Relaxed point defects in BiWAlO6 (Pna21)

Each is one defect in a periodic cell, named by the atoms that it adds and removes. Nearby atoms may have rearranged, and its site needn't be the most stable one. Unless it was free, the lattice is the bulk crystal's, which may come from another functional.

N in place of one O atom (Al8Bi8NO47W8, charge -1), loosely relaxed in r2SCAN:
72
Lattice="0 5.291 -7.3634 0 -5.291 -7.3634 -10.7734 0 0" pbc="T T T"
O -1.359 -0.817 -12.892
O -9.268 -0.273 -12.864
Bi -4.991 -0.327 -12.848
O -3.023 0.787 -11.414
O -8.402 1.843 -11.416
O -0.231 1.162 -11.316
O -5.629 1.449 -11.292
W -7.002 -2.384 -11.028
W -1.601 -0.279 -11.024
Al -9.347 0.213 -11.01
Al -3.957 2.398 -11.004
O -5.134 -1.416 -10.778
O -10.546 -1.232 -10.768
O -2.398 -1.904 -10.67
O -7.783 -0.754 -10.653
O -4.053 -3.437 -9.19
Bi -0.389 -3.018 -9.237
O -6.9 -2.828 -9.191
O -1.541 0.189 -9.2
Bi -5.791 0.296 -9.183
O -9.436 0.816 -9.209
O -4.063 1.823 -9.203
O -6.916 2.444 -9.195
Bi -0.391 2.371 -9.183
O -2.365 -1.842 -7.718
O -7.722 -0.743 -7.736
O -2.4 3.444 -7.746
O -7.686 4.55 -7.748
O -5.139 -1.427 -7.601
O -10.522 -1.192 -7.611
O -5.145 3.852 -7.614
O -10.591 4.022 -7.623
W -3.764 -2.926 -7.353
W -3.787 2.356 -7.355
W -9.11 -4.92 -7.321
Al -6.803 -2.371 -7.304
Al -1.42 -0.24 -7.339
W -9.166 0.291 -7.35
Al -6.83 2.916 -7.325
Al -1.424 5.032 -7.348
O -0.245 -4.105 -7.096
O -5.608 -3.846 -7.096
O -0.239 1.21 -7.123
O -5.632 1.445 -7.099
O -2.967 -4.531 -6.982
O -2.978 0.753 -6.986
O -8.384 1.92 -6.979
N -8.398 -3.355 -6.927
Bi -10.33 -2.4 -5.582
Bi -10.387 3.013 -5.57
O -3.862 -2.434 -5.509
O -6.694 -1.804 -5.499
O -1.35 -0.779 -5.531
Bi -4.968 -0.319 -5.479
O -9.242 -0.208 -5.523
O -3.868 2.847 -5.516
O -6.71 3.459 -5.514
O -3.032 0.787 -4.04
O -8.394 1.833 -4.046
O -0.245 1.169 -3.926
O -5.628 1.465 -3.919
W -6.998 -2.371 -3.66
W -1.606 -0.3 -3.707
Al -9.361 0.218 -3.644
Al -3.951 2.403 -3.635
O -5.148 -1.431 -3.402
O -10.543 -1.242 -3.429
O -2.406 -1.907 -3.301
O -7.801 -0.762 -3.296
O -9.456 0.802 -1.867
O -1.535 0.199 -1.847
Bi -5.811 0.298 -1.763

N in place of one O atom (Al8Bi8NO47W8, charge +1, atomic moments summing to 1.4 μB), loosely relaxed in r2SCAN:
72
Lattice="0 5.291 -7.3634 0 -5.291 -7.3634 -10.7734 0 0" pbc="T T T"
O -1.337 -0.813 -12.883
Bi -5.014 -0.317 -12.884
O -9.255 -0.233 -12.888
O -8.402 1.854 -11.451
O -3.024 0.796 -11.417
O -0.249 1.24 -11.336
O -5.62 1.457 -11.294
Al -9.344 0.243 -11.073
W -7.014 -2.374 -11.026
W -1.634 -0.292 -11.031
Al -3.951 2.417 -11.007
O -5.161 -1.426 -10.785
O -10.549 -1.195 -10.798
O -2.423 -1.894 -10.662
O -7.808 -0.756 -10.669
O -9.451 0.854 -9.305
O -4.048 -3.453 -9.2
Bi -0.41 -2.934 -9.161
O -6.918 -2.847 -9.193
O -1.515 0.206 -9.215
Bi -5.729 0.308 -9.204
O -4.035 1.829 -9.203
O -6.916 2.414 -9.198
Bi -0.498 2.425 -9.241
O -2.349 -1.855 -7.735
O -7.786 -0.815 -7.725
O -2.359 3.443 -7.738
O -7.748 4.47 -7.729
O -5.148 -1.454 -7.607
O -10.52 -1.188 -7.642
W -9.181 0.31 -7.557
O -5.144 3.826 -7.611
O -10.55 4.121 -7.611
W -9.136 -5.036 -7.35
W -3.775 -2.917 -7.342
Al -6.813 -2.418 -7.315
Al -1.419 -0.245 -7.323
W -3.767 2.364 -7.337
Al -6.793 2.857 -7.32
Al -1.442 5.067 -7.308
O -0.242 -4.034 -7.065
O -5.617 -3.862 -7.09
O -0.189 1.187 -7.108
O -5.604 1.411 -7.1
O -2.991 -4.537 -6.97
O -8.359 -3.425 -6.962
O -2.952 0.757 -6.977
O -8.365 1.853 -6.996
Bi -10.394 -2.408 -5.492
O -3.846 -2.425 -5.514
O -6.735 -1.815 -5.516
O -1.289 -0.829 -5.511
Bi -5.012 -0.314 -5.51
N -9.232 -0.168 -5.484
O -3.855 2.848 -5.515
Bi -10.385 2.959 -5.509
O -6.73 3.431 -5.519
O -3.027 0.792 -4.056
O -8.425 1.835 -4.028
O -0.231 1.173 -3.918
O -5.633 1.448 -3.921
W -6.995 -2.374 -3.658
W -1.611 -0.248 -3.666
Al -3.98 2.409 -3.641
Al -9.345 0.222 -3.533
O -5.15 -1.427 -3.413
O -10.543 -1.245 -3.367
O -2.379 -1.895 -3.281
O -7.788 -0.763 -3.255
O -1.533 0.225 -1.83
Bi -5.756 0.316 -1.831
O -9.458 0.827 -1.798

N in place of one O atom (Al8Bi8NO47W8, charge +3, atomic moments summing to 1.5 μB), loosely relaxed in r2SCAN:
72
Lattice="0 5.291 -7.3634 0 -5.291 -7.3634 -10.7734 0 0" pbc="T T T"
O -1.335 -0.804 -12.871
Bi -5.012 -0.288 -12.855
O -9.251 -0.218 -12.874
O -3.054 0.779 -11.405
O -8.379 1.873 -11.443
O -0.245 1.233 -11.309
O -5.675 1.49 -11.314
W -7.034 -2.422 -11.095
Al -9.341 0.221 -11.089
W -1.63 -0.284 -11.02
Al -3.955 2.418 -11.023
O -5.182 -1.436 -10.79
O -10.551 -1.198 -10.783
O -7.84 -0.841 -10.692
O -2.406 -1.887 -10.643
O -6.908 -2.967 -9.266
O -9.412 0.882 -9.329
Bi -0.54 2.48 -9.261
O -4.049 -3.399 -9.188
O -1.511 0.235 -9.195
O -4.043 1.868 -9.205
Bi -0.429 -2.93 -9.149
Bi -5.657 0.175 -9.143
O -6.972 2.3 -9.089
O -7.796 -0.841 -7.977
O -2.324 3.452 -7.753
O -2.378 -1.833 -7.713
W -9.193 0.298 -7.659
O -7.754 4.427 -7.699
O -10.488 -1.177 -7.588
O -5.165 3.784 -7.6
O -10.53 4.13 -7.612
Al -6.864 -2.453 -7.527
O -5.239 -1.446 -7.546
W -3.77 2.433 -7.369
W -9.115 -5.054 -7.32
W -3.777 -2.924 -7.309
Al -1.44 -0.222 -7.313
Al -1.422 5.081 -7.302
Al -6.82 2.803 -7.247
O -0.251 -4.039 -7.056
O -5.643 -3.826 -7.084
O -0.146 1.152 -7.079
O -5.6 1.377 -7.072
O -3.008 -4.548 -6.977
O -3.016 0.754 -6.954
O -8.326 -3.423 -6.944
O -8.369 1.756 -6.921
N -8.368 -0.765 -5.579
Bi -10.42 -2.482 -5.501
O -3.845 -2.44 -5.505
O -7.248 -1.364 -5.539
O -1.318 -0.8 -5.509
Bi -4.814 -0.112 -5.538
Bi -10.404 2.94 -5.509
O -3.842 2.879 -5.526
O -6.73 3.406 -5.52
O -3.017 0.812 -4.066
O -8.384 1.706 -4.091
O -5.577 1.435 -3.957
O -0.161 1.143 -3.93
W -1.578 -0.233 -3.695
Al -3.955 2.442 -3.631
O -5.243 -1.464 -3.482
W -6.998 -2.435 -3.427
O -10.489 -1.222 -3.414
Al -9.313 0.224 -3.381
O -2.347 -1.892 -3.275
O -7.797 -0.8 -3.089
O -1.507 0.229 -1.844
Bi -5.703 0.345 -1.847
O -9.45 0.888 -1.741

N in place of one O atom (Al8Bi8NO47W8, atomic moments summing to 0.7 μB), loosely relaxed in r2SCAN:
72
Lattice="0 5.291 -7.3634 0 -5.291 -7.3634 -10.7734 0 0" pbc="T T T"
O -1.345 -0.83 -12.885
Bi -4.991 -0.324 -12.867
O -9.225 -0.183 -12.893
O -3.023 0.79 -11.414
O -8.408 1.852 -11.425
O -0.235 1.17 -11.302
O -5.627 1.456 -11.293
W -6.996 -2.372 -11.027
W -1.606 -0.273 -11.031
Al -9.343 0.228 -10.997
Al -3.963 2.407 -11.004
O -5.14 -1.426 -10.778
O -10.531 -1.229 -10.786
O -2.389 -1.902 -10.652
O -7.785 -0.751 -10.661
O -4.048 -3.449 -9.192
Bi -0.449 -2.974 -9.217
O -6.909 -2.838 -9.187
O -1.526 0.2 -9.199
Bi -5.768 0.306 -9.192
O -9.442 0.812 -9.201
O -4.053 1.831 -9.204
Bi -0.394 2.339 -9.196
O -6.913 2.436 -9.2
O -2.354 -1.854 -7.726
O -7.725 -0.757 -7.739
O -2.385 3.443 -7.746
O -7.738 4.48 -7.745
O -5.126 -1.434 -7.606
O -10.529 -1.193 -7.604
O -5.148 3.842 -7.61
O -10.581 4.055 -7.617
W -9.188 -5.073 -7.374
W -3.778 2.359 -7.35
W -3.767 -2.922 -7.343
Al -6.782 -2.373 -7.317
Al -1.422 -0.234 -7.328
W -9.151 0.286 -7.345
Al -6.809 2.881 -7.323
Al -1.45 5.044 -7.339
O -0.27 -4.092 -7.105
O -5.615 -3.853 -7.092
O -0.235 1.23 -7.099
O -5.618 1.428 -7.098
O -2.992 -4.544 -6.97
N -8.436 -3.349 -6.965
O -2.977 0.753 -6.985
O -8.367 1.899 -6.974
Bi -10.362 -2.388 -5.587
O -3.853 -2.431 -5.509
O -6.705 -1.822 -5.51
O -1.346 -0.777 -5.526
Bi -4.976 -0.311 -5.485
O -9.241 -0.212 -5.523
Bi -10.405 2.948 -5.505
O -3.857 2.852 -5.516
O -6.715 3.451 -5.516
O -3.017 0.793 -4.043
O -8.4 1.844 -4.041
O -0.227 1.211 -3.936
O -5.623 1.457 -3.92
W -6.998 -2.367 -3.659
W -1.602 -0.301 -3.698
Al -9.345 0.233 -3.658
Al -3.946 2.405 -3.637
O -5.147 -1.422 -3.408
O -10.541 -1.2 -3.405
O -2.404 -1.9 -3.298
O -7.797 -0.754 -3.293
O -1.531 0.22 -1.846
Bi -5.774 0.313 -1.806
O -9.434 0.816 -1.826

N in place of one O atom (Al8Bi8NO47W8, charge +2, atomic moments summing to 0.8 μB), loosely relaxed in r2SCAN:
72
Lattice="0 5.291 -7.3634 0 -5.291 -7.3634 -10.7734 0 0" pbc="T T T"
O -1.338 -0.791 -12.873
Bi -5.001 -0.308 -12.858
O -9.245 -0.208 -12.878
O -3.05 0.779 -11.397
O -5.683 1.519 -11.35
O -8.412 1.879 -11.427
O -0.24 1.213 -11.29
W -7.016 -2.407 -11.079
W -1.626 -0.287 -11.018
Al -9.334 0.22 -11.048
Al -3.963 2.422 -11.028
O -5.161 -1.432 -10.788
O -10.545 -1.212 -10.789
O -7.803 -0.807 -10.697
O -2.393 -1.901 -10.649
O -6.905 -2.934 -9.25
O -9.399 0.811 -9.272
O -4.056 -3.4 -9.188
Bi -0.369 -2.978 -9.183
O -1.506 0.22 -9.185
O -4.058 1.882 -9.209
Bi -0.431 2.384 -9.243
Bi -5.724 0.19 -9.14
O -6.967 2.341 -9.119
O -7.721 -0.797 -7.972
O -2.38 -1.838 -7.72
O -2.328 3.448 -7.746
O -7.744 4.445 -7.695
O -10.498 -1.198 -7.578
O -5.153 3.799 -7.599
O -10.527 4.109 -7.604
Al -6.88 -2.407 -7.476
O -5.227 -1.426 -7.537
W -9.161 0.259 -7.523
W -3.761 2.413 -7.388
W -9.131 -5.048 -7.346
W -3.777 -2.921 -7.318
Al -1.428 -0.243 -7.31
Al -6.822 2.827 -7.264
Al -1.422 5.072 -7.314
O -0.238 -4.057 -7.084
O -5.654 -3.798 -7.068
O -5.616 1.388 -7.091
O -3.006 -4.547 -6.982
O -8.359 -3.407 -6.978
O -3.012 0.743 -6.961
O -0.146 1.135 -7.027
O -8.381 1.811 -6.916
N -8.558 -0.626 -5.555
Bi -10.397 -2.469 -5.499
O -3.839 -2.42 -5.507
O -7.41 -1.352 -5.517
O -1.312 -0.828 -5.51
Bi -4.833 -0.123 -5.528
O -3.851 2.865 -5.53
Bi -10.398 2.957 -5.505
O -6.714 3.417 -5.521
O -3.013 0.788 -4.062
O -8.384 1.759 -4.086
O -0.15 1.104 -3.958
O -5.584 1.441 -3.944
W -1.579 -0.277 -3.686
Al -3.945 2.43 -3.636
W -7.008 -2.408 -3.482
O -5.229 -1.438 -3.505
Al -9.267 0.159 -3.532
O -10.505 -1.264 -3.404
O -2.362 -1.906 -3.271
O -7.742 -0.769 -3.061
O -1.504 0.228 -1.846
Bi -5.738 0.343 -1.841
O -9.433 0.812 -1.804
